Relaxed crystal structures

Sc6CoSb2 (P-62m), relaxed in PBEsol:
{"group": "P-62m", "cell": {"a": 7.603, "c": 3.783}, "sites": [["Sc", "3f", 0.2344, 0, 0], ["Sc", "3g", 0.6095, 0, 0.5], ["Co", "1b", 0, 0, 0.5], ["Sb", "2c", "1/3", "2/3", 0]]}

Sc2Co3Si (P63/mmc), relaxed in PBEsol:
{"group": "P6_3/mmc", "cell": {"a": 4.95, "c": 7.396}, "sites": [["Sc", "4f", "1/3", "2/3", 0.0617], ["Co", "6h", 0.8291, 0.6582, 0.25], ["Si", "2a", 0, 0, 0]]}
